Relaxed structures: Fm-3m Pb(100) on P4/nmm PrOCl(001)

5 cells of Pb(100) on 4 of PrOCl(001), with [031] along [100]; the film is strained by +3.7% and +3.7% in the plane and −6.1% along its normal. The learned potential PET-MAD placed the film on the substrate, for up to three pairs of terminations. DFT then relaxed up to 6 Å on each side of the interface, with the rest of the substrate held and the rest of the film rigid, and the same atoms of each slab alone.

The interface (Cl24O24Pb25Pr24), relaxed in r2SCAN+rVV10:
97
Lattice="8.1358 0 0 0 8.1358 0 0 0 44.8" pbc="T T F"
Cl 2.034 0.002 6.723
Cl 6.102 0.002 6.723
Cl 2.034 4.07 6.723
Cl 6.102 4.07 6.723
Pr 0.004 2.033 8.146
Pr 4.072 2.033 8.146
Pr 0.004 6.101 8.146
Pr 4.072 6.101 8.146
O 0.006 0.001 9.376
O 4.074 0.001 9.376
O 2.038 2.034 9.373
O 6.106 2.034 9.373
O 0.006 4.069 9.376
O 4.074 4.069 9.376
O 2.038 6.102 9.373
O 6.106 6.102 9.373
Pr 2.035 0.001 10.597
Pr 6.103 0.001 10.597
Pr 2.035 4.069 10.597
Pr 6.103 4.069 10.597
Cl 0 2.034 11.97
Cl 4.068 2.034 11.97
Cl 0 6.102 11.97
Cl 4.068 6.102 11.97
Cl 2.034 0 13.718
Cl 6.102 0 13.718
Cl 2.034 4.068 13.718
Cl 6.102 4.068 13.718
Pr 0 2.034 15.047
Pr 4.068 2.034 15.047
Pr 0 6.102 15.047
Pr 4.068 6.102 15.047
O 0 0 16.246
O 4.068 0 16.246
O 2.034 2.034 16.246
O 6.102 2.034 16.246
O 0 4.068 16.246
O 4.068 4.068 16.246
O 2.034 6.102 16.246
O 6.102 6.102 16.246
Pr 2.034 0 17.445
Pr 6.102 0 17.445
Pr 2.034 4.068 17.445
Pr 6.102 4.068 17.445
Cl 0 2.034 18.774
Cl 4.068 2.034 18.774
Cl 0 6.102 18.774
Cl 4.068 6.102 18.774
Cl 2.034 0 20.522
Cl 6.102 0 20.522
Cl 2.034 4.068 20.522
Cl 6.102 4.068 20.522
Pr 8.134 2.031 21.849
Pr 0.005 6.101 21.849
Pr 4.068 2.033 21.854
Pr 4.07 6.101 21.854
O 6.109 6.101 23.049
O 4.069 0 23.053
O 2.03 2.033 23.05
O 6.102 2.033 23.054
O 0.002 4.066 23.05
O 4.069 4.068 23.053
O 2.037 6.101 23.055
O 0.002 8.133 23.053
Pr 2.033 0 24.255
Pr 2.031 4.065 24.252
Pr 6.107 4.068 24.251
Pr 6.106 8.133 24.253
Cl 4.032 2.038 25.624
Cl 8.111 2.026 25.649
Cl 0.027 6.088 25.649
Cl 4.109 6.113 25.624
Pb 1.713 0.674 28.936
Pb 0.108 3.929 28.948
Pb 6.606 7.208 28.939
Pb 4.995 2.316 28.962
Pb 3.32 5.529 28.962
Pb 7.429 1.492 31.019
Pb 2.538 3.091 31.03
Pb 5.794 4.769 31.016
Pb 0.893 6.379 31.013
Pb 4.154 7.992 31.001
Pb 1.72 0.678 33.269
Pb 4.975 2.305 33.269
Pb 0.093 3.932 33.269
Pb 3.348 5.559 33.269
Pb 6.602 7.186 33.269
Pb 7.416 1.487 35.709
Pb 2.535 3.115 35.709
Pb 5.789 4.742 35.709
Pb 0.907 6.369 35.709
Pb 4.162 7.996 35.709
Pb 1.723 0.674 37.939
Pb 4.978 2.301 37.939
Pb 0.096 3.928 37.939
Pb 3.35 5.556 37.939
Pb 6.605 7.183 37.939

The strained slab of Fm-3m Pb(100) alone (Pb25), relaxed in r2SCAN+rVV10:
25
Lattice="8.1358 0 0 0 8.1358 0 0 0 22.4" pbc="T T F"
Pb 1.727 0.678 6.862
Pb 4.981 2.305 6.862
Pb 0.099 3.933 6.862
Pb 3.354 5.56 6.862
Pb 6.608 7.187 6.862
Pb 7.421 1.491 8.923
Pb 2.54 3.119 8.923
Pb 5.794 4.746 8.923
Pb 0.912 6.373 8.923
Pb 4.167 8 8.923
Pb 1.725 0.679 11.183
Pb 4.98 2.306 11.183
Pb 0.098 3.933 11.183
Pb 3.353 5.56 11.183
Pb 6.607 7.187 11.183
Pb 7.421 1.488 13.622
Pb 2.54 3.115 13.622
Pb 5.794 4.742 13.622
Pb 0.912 6.37 13.622
Pb 4.167 7.997 13.622
Pb 1.728 0.675 15.853
Pb 4.982 2.302 15.853
Pb 0.101 3.929 15.853
Pb 3.355 5.556 15.853
Pb 6.61 7.183 15.853
